Relaxed structures: Rh(001) on SrMoO4(112) (scheelite structure)

The metal film is strained to fit the substrate, and the learned potential PET-MAD placed it. DFT then relaxed the substrate's upper half and the film's two nearest planes, with the rest of the film rigid.

The interface (6 Mo, 24 O, 32 Rh and 6 Sr atoms), relaxed in r2SCAN+rVV10:
68
Lattice="0 7.0613 0 -7.6151 0 0 0 0 28.1495" pbc="T T F"
O -1.672 6.29 5.5
O -1.371 2.441 6.338
O -7.15 4.608 6.569
O -6.095 1.98 6.823
Sr -3.707 2.868 7.239
Mo -7.544 3.004 7.159
Mo -1.956 6.493 7.163
O -3.451 0.44 7.301
Sr -5.834 6.58 7.258
O -2.409 4.9 7.852
O -0.489 0.089 7.988
O -5.301 4.401 8.649
O -0.297 3.024 8.914
O -5.249 0.282 9.538
O -3.442 2.499 9.691
O -2.374 6.943 10.152
Mo -3.808 0.902 10.372
Sr 0 0.902 10.372
Mo -5.711 4.433 10.372
Sr -1.904 4.433 10.372
O -7.157 5.459 10.651
O -6.03 2.822 11.036
O -4.263 5.075 11.164
O -1.547 2.293 11.89
O -4.167 0.942 12.11
O -1.491 5.273 12.697
O -7.103 0.412 12.809
O -6.087 4.777 13.163
Mo -7.522 5.822 13.328
Sr -5.772 2.383 13.636
Mo -2.007 2.383 13.603
Sr -3.768 5.855 13.575
O -3.449 3.406 13.753
O -2.445 0.807 14.324
O -0.544 3.002 14.453
O -0.072 5.946 15.069
Rh -3.001 1.21 16.427
Rh -0.736 2.643 16.557
Rh -4.426 3.382 16.735
Rh -6.659 4.729 16.697
Rh -6.061 1.305 16.821
Rh -4.483 6.208 16.755
Rh -0.672 6.923 16.777
Rh -2.288 4.832 16.868
Rh -4.295 1.304 18.696
Rh -2.337 2.975 18.666
Rh -6.162 3.162 18.694
Rh -6.195 6.543 18.716
Rh -2.346 6.677 18.733
Rh -0.373 1.341 18.779
Rh -4.184 4.836 18.843
Rh -0.527 4.832 18.772
Rh -6.152 1.312 20.7
Rh -2.345 1.312 20.7
Rh -4.249 3.077 20.7
Rh -0.441 3.077 20.7
Rh -6.152 4.843 20.7
Rh -2.345 4.843 20.7
Rh -4.249 6.608 20.7
Rh -0.441 6.608 20.7
Rh -4.249 1.312 22.594
Rh -0.441 1.312 22.594
Rh -6.152 3.077 22.594
Rh -2.345 3.077 22.594
Rh -4.249 4.843 22.594
Rh -0.441 4.843 22.594
Rh -6.152 6.608 22.594
Rh -2.345 6.608 22.594

The strained film alone (32 Rh atoms), relaxed in r2SCAN+rVV10:
32
Lattice="0 7.0613 0 -7.6151 0 0 0 0 28.1495" pbc="T T F"
Rh -2.836 1.318 16.675
Rh -0.564 2.691 16.748
Rh -4.39 3.47 16.738
Rh -6.652 4.846 16.658
Rh -4.385 6.215 16.734
Rh -0.577 6.997 16.742
Rh -5.932 1.306 16.763
Rh -2.141 4.84 16.774
Rh -2.361 3.026 18.683
Rh -6.17 3.124 18.683
Rh -6.167 6.56 18.685
Rh -2.361 6.659 18.685
Rh -4.304 1.313 18.767
Rh -0.492 4.844 18.759
Rh -0.404 1.312 18.861
Rh -4.21 4.843 18.855
Rh -6.152 1.312 20.7
Rh -2.345 1.312 20.7
Rh -4.249 3.077 20.7
Rh -0.441 3.077 20.7
Rh -6.152 4.843 20.7
Rh -2.345 4.843 20.7
Rh -4.249 6.608 20.7
Rh -0.441 6.608 20.7
Rh -4.249 1.312 22.594
Rh -0.441 1.312 22.594
Rh -6.152 3.077 22.594
Rh -2.345 3.077 22.594
Rh -4.249 4.843 22.594
Rh -0.441 4.843 22.594
Rh -6.152 6.608 22.594
Rh -2.345 6.608 22.594

The substrate's slab alone (6 Mo, 24 O and 6 Sr atoms), relaxed in r2SCAN+rVV10:
36
Lattice="0 7.0613 0 -7.6151 0 0 0 0 28.1495" pbc="T T F"
O -1.672 6.29 5.5
O -1.371 2.441 6.339
O -7.15 4.608 6.569
O -6.095 1.98 6.823
Sr -3.707 2.868 7.239
Mo -7.544 3.004 7.159
Mo -1.956 6.493 7.163
O -3.451 0.44 7.301
Sr -5.834 6.58 7.258
O -2.409 4.9 7.852
O -0.489 0.089 7.988
O -5.301 4.401 8.649
O -0.297 3.024 8.914
O -5.249 0.282 9.538
O -3.442 2.499 9.691
O -2.374 6.943 10.152
Mo -3.808 0.902 10.372
Sr 0 0.902 10.372
Mo -5.711 4.433 10.372
Sr -1.904 4.433 10.372
O -7.131 5.461 10.598
O -6.075 2.84 11.068
O -4.268 5.052 11.204
O -1.607 2.312 11.831
O -4.216 0.934 12.095
O -1.408 5.247 12.756
O -7.106 0.436 12.896
Sr -5.809 2.469 13.512
O -6.063 4.898 13.453
Sr -3.68 5.816 13.484
Mo -1.973 2.331 13.585
Mo -7.559 5.904 13.585
O -3.421 3.356 13.923
O -2.367 0.728 14.176
O -0.532 2.893 14.406
O -0.235 6.108 15.246

The strained film alone (32 Rh atoms), relaxed in r2SCAN+rVV10:
32
Lattice="0 7.0613 0 -7.6151 0 0 0 0 28.1495" pbc="T T F"
Rh -6.826 1.205 17.231
Rh -3.019 1.205 17.231
Rh -4.922 2.971 17.231
Rh -1.115 2.971 17.231
Rh -6.826 4.736 17.231
Rh -3.019 4.736 17.231
Rh -4.922 6.501 17.231
Rh -1.115 6.501 17.231
Rh -4.926 1.205 19.145
Rh -1.119 1.205 19.145
Rh -6.83 2.97 19.145
Rh -3.023 2.97 19.145
Rh -4.926 4.736 19.145
Rh -1.119 4.736 19.145
Rh -6.83 6.501 19.145
Rh -3.023 6.501 19.145
Rh -6.832 1.205 21.108
Rh -3.025 1.205 21.108
Rh -4.928 2.97 21.108
Rh -1.121 2.97 21.108
Rh -6.832 4.736 21.108
Rh -3.025 4.736 21.108
Rh -4.928 6.501 21.108
Rh -1.121 6.501 21.108
Rh -4.928 1.205 23.003
Rh -1.121 1.205 23.003
Rh -6.832 2.97 23.003
Rh -3.025 2.97 23.003
Rh -4.928 4.736 23.003
Rh -1.121 4.736 23.003
Rh -6.832 6.501 23.003
Rh -3.025 6.501 23.003
